Relaxed crystal structures

Au2ScRuO6 (Cmmm), relaxed in r2SCAN:
{"group": "Cmmm", "cell": {"a": 6.047, "b": 7.73, "c": 6.592}, "sites": [["Au", "4g", 0.2292, 0, 0], ["Sc", "2c", 0.5, 0, 0.5], ["Ru", "2d", 0, 0, 0.5], ["O", "4j", 0, 0.2268, 0.5], ["O", "8o", 0.2427, 0, 0.2972]]}

Au2ScRuO6 (Imma), relaxed in r2SCAN:
{"group": "Imma", "cell": {"a": 10.679, "b": 6.131, "c": 7.571}, "sites": [["Au", "4a", 0, 0, 0], ["Au", "4e", 0, 0.25, 0.4937], ["Ru", "4c", 0.25, 0.25, 0.25], ["Sc", "4d", 0.25, 0.25, 0.75], ["O", "8i", 0.1856, 0.25, 0.4875], ["O", "16j", 0.1327, 0.0125, 0.1885]]}

Au2ScRuO6 (P2/m), relaxed in r2SCAN:
{"group": "P2/m", "cell": {"a": 6.615, "b": 3.085, "c": 6.46, "beta": 102.5}, "sites": [["Sc", "1a", 0, 0, 0], ["Ru", "1e", 0.5, 0.5, 0], ["Au", "1g", 0.5, 0, 0.5], ["Au", "1f", 0, 0.5, 0.5], ["O", "2n", 0.2094, 0.5, 0.0043], ["O", "2m", 0.5459, 0, 0.1999], ["O", "2m", 0.0796, 0, 0.3376]]}

Au2ScRuO6 (Pn-3), relaxed in r2SCAN:
{"group": "Pn-3", "origin": 2, "cell": {"a": 7.719}, "sites": [["Au", "2a", 0.25, 0.25, 0.25], ["Au", "6d", 0.25, 0.75, 0.75], ["Sc", "4b", 0, 0, 0], ["Ru", "4c", 0.5, 0.5, 0.5], ["O", "24h", 0.2592, 0.4291, 0.5574]]}

Au2ScRuO6 (Pmma), relaxed in r2SCAN:
{"group": "Pmma", "cell": {"a": 10.658, "b": 3.118, "c": 7.556}, "sites": [["Ru", "2a", 0, 0, 0], ["Sc", "2c", 0, 0, 0.5], ["Au", "2e", 0.25, 0, 0.2369], ["Au", "2f", 0.25, 0.5, 0.7532], ["O", "4i", 0.0657, 0, 0.2307], ["O", "4j", 0.1102, 0.5, 0.9368], ["O", "4j", 0.1181, 0.5, 0.5686]]}

Au2ScRuO6 (C2), relaxed in r2SCAN:
{"group": "C2", "cell": {"a": 13.166, "b": 6.123, "c": 6.679, "beta": 112.62}, "sites": [["Ru", "2a", 0, 0, 0], ["Sc", "2a", 0, 0.5036, 0], ["Ru", "2b", 0, 0.2424, 0.5], ["Sc", "2b", 0, 0.7467, 0.5], ["Au", "4c", 0.2485, -0.0027, 0.9893], ["Au", "4c", 0.2469, -0.003, 0.4909], ["O", "4c", 0.9804, 0.2327, 0.19], ["O", "4c", 0.9808, 0.7693, 0.1766], ["O", "4c", 0.1092, 0.0086, 0.5528], ["O", "4c", 0.1088, 0.4821, 0.5543], ["O", "4c", 0.1596, 0.0026, 0.1708], ["O", "4c", 0.1652, 0.4946, 0.1953]]}

Au2ScRuO6 (P2/m), relaxed in r2SCAN:
{"group": "P2/m", "cell": {"a": 6.817, "b": 3.058, "c": 6.592, "beta": 115}, "sites": [["Ru", "1a", 0, 0, 0], ["Sc", "1e", 0.5, 0.5, 0], ["Au", "1c", 0, 0, 0.5], ["Au", "1g", 0.5, 0, 0.5], ["O", "2n", 0.1666, 0.5, 0.9633], ["O", "2m", 0.5521, 0, 0.2252], ["O", "2m", 0.1782, 0, 0.325]]}

Au2ScRuO6 (C2), relaxed in r2SCAN:
{"group": "C2", "cell": {"a": 13.022, "b": 6.182, "c": 6.649, "beta": 97.47}, "sites": [["Ru", "2a", 0, 0, 0], ["Sc", "2a", 0, 0.5039, 0], ["Ru", "2b", 0, 0.2367, 0.5], ["Sc", "2b", 0, 0.7442, 0.5], ["Au", "4c", 0.25, 0.2509, -0.0002], ["Au", "4c", 0.2511, -0.0073, 0.4975], ["O", "4c", 0.0008, 0.2349, 0.199], ["O", "4c", 0.0003, 0.77, 0.1908], ["O", "4c", 0.1016, 0.0109, 0.5292], ["O", "4c", 0.0986, 0.4762, 0.529], ["O", "4c", 0.1554, 0.001, 0.0466], ["O", "4c", 0.1601, 0.5007, 0.0446]]}

Au2ScRuO6 (P-1), relaxed in r2SCAN:
{"group": "P-1", "cell": {"a": 8.984, "b": 6.186, "c": 8.896, "alpha": 100.36, "beta": 43.1, "gamma": 99.68}, "sites": [["Ru", "2i", 0.0864, 0.1691, 0.0764], ["Sc", "2i", 0.0817, 0.6674, 0.0873], ["Au", "1d", 0.5, 0, 0], ["Au", "1e", 0.5, 0.5, 0], ["Au", "1b", 0, 0, 0.5], ["Au", "1g", 0, 0.5, 0.5], ["O", "2i", 0.8345, 0.1009, 0.1237], ["O", "2i", 0.8272, 0.6242, 0.1161], ["O", "2i", 0.9938, 0.9657, 0.2783], ["O", "2i", 0.9805, 0.4233, 0.2867], ["O", "2i", 0.3834, 0.2099, 0.9586], ["O", "2i", 0.3952, 0.7126, 0.9528]]}

Au2ScRuO6 (Pc), relaxed in r2SCAN:
{"group": "Pc", "cell": {"a": 6.166, "b": 25.703, "c": 6.644, "beta": 90}, "sites": [["Ru", "2a", 0, 0.0647, 0], ["Sc", "2a", 0.4988, 0.0656, -0.0004], ["Ru", "2a", 0.2373, 0.0637, 0.4997], ["Sc", "2a", 0.7372, 0.0634, 0.4998], ["Ru", "2a", -0.0044, 0.1917, 0.5018], ["Sc", "2a", 0.4972, 0.1919, 0.4998], ["Ru", "2a", 0.2325, 0.194, 0.0015], ["Sc", "2a", 0.7367, 0.1938, 0.0011], ["O", "2a", 0.2304, 0.0645, 0.203], ["O", "2a", 0.2301, 0.0648, 0.7964], ["O", "2a", 0.7654, 0.0644, 0.1905], ["O", "2a", 0.7656, 0.0647, 0.809], ["O", "2a", 0.0074, 0.0118, 0.4996], ["O", "2a", 0.4697, 0.0147, 0.4998], ["O", "2a", 0.0066, 0.1165, 0.4983], ["O", "2a", 0.4715, 0.1129, 0.4988], ["O", "2a", 0.2286, 0.1956, 0.2996], ["O", "2a", 0.2285, 0.1942, 0.7011], ["O", "2a", 0.7634, 0.1932, 0.3098], ["O", "2a", 0.7635, 0.192, 0.6914], ["O", "2a", 0.0064, 0.1412, 0.0014], ["O", "2a", 0.4697, 0.1453, 0.0012], ["O", "2a", 0.0027, 0.2445, -0.0051], ["O", "2a", 0.4693, 0.2439, -0.0046], ["O", "2a", -0.0085, 0.2714, 0.4975], ["O", "2a", 0.4916, 0.2734, 0.4987], ["O", "2a", -0.0154, 0.3941, 0.1575], ["O", "2a", 0.4854, 0.3938, 0.1543], ["O", "2a", -0.0146, 0.4859, -0.0148], ["O", "2a", 0.4853, 0.4854, -0.0182], ["O", "2a", -0.0086, 0.364, 0.6558], ["O", "2a", 0.491, 0.3649, 0.6531], ["Au", "2a", -0.0077, 0.319, 0.0743], ["Au", "2a", 0.4761, 0.3189, 0.0698], ["Au", "2a", 0.2351, 0.4398, 0.0702], ["Au", "2a", 0.7352, 0.4398, 0.0694], ["Au", "2a", 0.2417, 0.3181, 0.5722], ["Au", "2a", 0.7412, 0.3182, 0.5722], ["Au", "2a", -0.0115, 0.4391, 0.5708], ["Au", "2a", 0.4883, 0.4397, 0.5669]]}

Au2ScRuO6 (P-1), relaxed in r2SCAN:
{"group": "P-1", "cell": {"a": 7.292, "b": 6.196, "c": 7.215, "alpha": 64.59, "beta": 84.13, "gamma": 65.52}, "sites": [["Ru", "1a", 0, 0, 0], ["Sc", "1c", 0, 0.5, 0], ["Ru", "1d", 0.5, 0, 0], ["Sc", "1e", 0.5, 0.5, 0], ["Au", "1b", 0, 0, 0.5], ["Au", "1g", 0, 0.5, 0.5], ["Au", "1f", 0.5, 0, 0.5], ["Au", "1h", 0.5, 0.5, 0.5], ["O", "2i", 0.2, 0.1353, -0.0059], ["O", "2i", 0.1874, 0.6793, -0.0065], ["O", "2i", 0.5016, 0.1346, 0.1961], ["O", "2i", 0.5295, 0.6535, 0.1989], ["O", "2i", 0.0474, 0.8224, 0.3094], ["O", "2i", 0.0401, 0.3214, 0.3178]]}

Au2ScRuO6 (P1), relaxed in r2SCAN:
{"group": "P1", "cell": {"a": 7.284, "b": 6.189, "c": 25.705, "alpha": 90.67, "beta": 90.46, "gamma": 65.57}, "sites": [["Ru", "1a", 0, 0, 0.8078], ["Ru", "1a", 0.4998, -0.0011, 0.8068], ["Ru", "1a", -0.0046, 0.2498, 0.936], ["Ru", "1a", 0.4952, 0.2517, 0.9351], ["Ru", "1a", -0.0079, 0.4996, 0.065], ["Ru", "1a", 0.4916, 0.5018, 0.0641], ["Ru", "1a", -0.01, 0.7512, 0.1932], ["Ru", "1a", 0.4902, 0.7511, 0.1923], ["Sc", "1a", -0.0049, 0.4987, 0.8079], ["Sc", "1a", 0.4963, 0.503, 0.8065], ["Sc", "1a", -0.0053, 0.749, 0.9364], ["Sc", "1a", 0.495, 0.7513, 0.9355], ["Sc", "1a", -0.0078, 0.0002, 0.0646], ["Sc", "1a", 0.4925, 0.0024, 0.0638], ["Sc", "1a", -0.0079, 0.2465, 0.1936], ["Sc", "1a", 0.4913, 0.2535, 0.1922], ["O", "1a", 0.1996, 0.1314, 0.8063], ["O", "1a", 0.7971, 0.8663, 0.8072], ["O", "1a", 0.1849, 0.6724, 0.8078], ["O", "1a", 0.8083, 0.3209, 0.8041], ["O", "1a", 0.4905, 0.2389, 0.8588], ["O", "1a", 0.5087, 0.7641, 0.8557], ["O", "1a", 0.506, 0.7639, 0.7566], ["O", "1a", 0.481, 0.2399, 0.7573], ["O", "1a", 0.6971, 0.3834, 0.9338], ["O", "1a", 0.293, 0.1187, 0.9374], ["O", "1a", 0.6833, 0.9269, 0.9386], ["O", "1a", 0.3061, 0.5763, 0.9327], ["O", "1a", -0.0142, 0.4867, 0.9877], ["O", "1a", 0.0053, 0.0145, 0.9843], ["O", "1a", 0.003, 0.0104, 0.8838], ["O", "1a", -0.016, 0.4865, 0.8873], ["O", "1a", 0.194, 0.633, 0.0624], ["O", "1a", 0.7899, 0.3683, 0.0665], ["O", "1a", 0.181, 0.1752, 0.0672], ["O", "1a", 0.8038, 0.8246, 0.0618], ["O", "1a", 0.4817, 0.742, 0.1163], ["O", "1a", 0.502, 0.2658, 0.1128], ["O", "1a", 0.5012, 0.2648, 0.0124], ["O", "1a", 0.4821, 0.737, 0.0158], ["O", "1a", 0.6905, 0.8851, 0.1917], ["O", "1a", 0.2881, 0.6205, 0.195], ["O", "1a", 0.6798, 0.4306, 0.1952], ["O", "1a", 0.303, 0.0794, 0.1931], ["O", "1a", 0.974, 0.99, 0.2439], ["O", "1a", 0.9987, 0.5145, 0.2425], ["O", "1a", -0.0009, 0.5113, 0.1413], ["O", "1a", -0.0195, 0.9863, 0.1444], ["O", "1a", 0.4861, 0.7686, 0.2715], ["O", "1a", 0.491, 0.2669, 0.2732], ["O", "1a", -0.0055, -0.0137, 0.7286], ["O", "1a", -0.0037, 0.485, 0.7269], ["O", "1a", 0.1337, 0.8883, 0.3938], ["O", "1a", 0.1308, 0.3888, 0.3935], ["O", "1a", 0.9603, -0.0244, 0.4849], ["O", "1a", 0.9582, 0.4767, 0.4845], ["O", "1a", 0.1361, 0.9112, 0.6348], ["O", "1a", 0.1344, 0.4115, 0.6341], ["O", "1a", 0.6318, 0.7043, 0.3652], ["O", "1a", 0.631, 0.2051, 0.366], ["O", "1a", 0.4619, 0.8092, 0.5152], ["O", "1a", 0.4584, 0.3108, 0.5157], ["O", "1a", 0.6384, 0.7264, 0.6058], ["O", "1a", 0.6332, 0.2296, 0.6071], ["Au", "1a", 0.0516, 0.937, 0.3187], ["Au", "1a", 0.0575, 0.4498, 0.3179], ["Au", "1a", 0.0457, 0.1821, 0.4392], ["Au", "1a", 0.0464, 0.6818, 0.4392], ["Au", "1a", 0.0471, 0.9422, 0.56], ["Au", "1a", 0.0454, 0.4427, 0.5594], ["Au", "1a", 0.0604, 0.2014, 0.6813], ["Au", "1a", 0.0618, 0.7001, 0.6814], ["Au", "1a", 0.5556, 0.9884, 0.3187], ["Au", "1a", 0.556, 0.4876, 0.3188], ["Au", "1a", 0.5461, 0.7588, 0.4401], ["Au", "1a", 0.5437, 0.2605, 0.4407], ["Au", "1a", 0.5487, 1.0192, 0.5609], ["Au", "1a", 0.5479, 0.5191, 0.561], ["Au", "1a", 0.565, 0.7531, 0.6811], ["Au", "1a", 0.5555, 0.2416, 0.6825]]}

Au2ScRuO6 (Amm2), relaxed in r2SCAN:
{"group": "Amm2", "cell": {"a": 6.619, "b": 13.114, "c": 6.201}, "sites": [["Au", "4d", 0, 0.2486, 0], ["Au", "4e", 0.5, 0.25, 0.2418], ["Sc", "2a", 0, 0, 0.7493], ["Sc", "2b", 0.5, 0, 0.9884], ["Ru", "2a", 0, 0, 0.2565], ["Ru", "2b", 0.5, 0, 0.4927], ["O", "4c", 0.3019, 0, 0.2577], ["O", "4c", 0.3093, 0, 0.722], ["O", "4d", 0, 0.0969, 0.0169], ["O", "4d", 0, 0.0999, 0.4813], ["O", "4e", 0.5, 0.152, 0.4918], ["O", "4e", 0.5, 0.1563, 0.9919]]}

Au2ScRuO6 (Imma), relaxed in r2SCAN+rVV10:
{"group": "Imma", "cell": {"a": 10.657, "b": 6.089, "c": 7.551}, "sites": [["Au", "4a", 0, 0, 0], ["Au", "4e", 0, 0.25, 0.4943], ["Ru", "4c", 0.25, 0.25, 0.25], ["Sc", "4d", 0.25, 0.25, 0.75], ["O", "8i", 0.186, 0.25, 0.488], ["O", "16j", 0.1319, 0.0123, 0.1894]]}
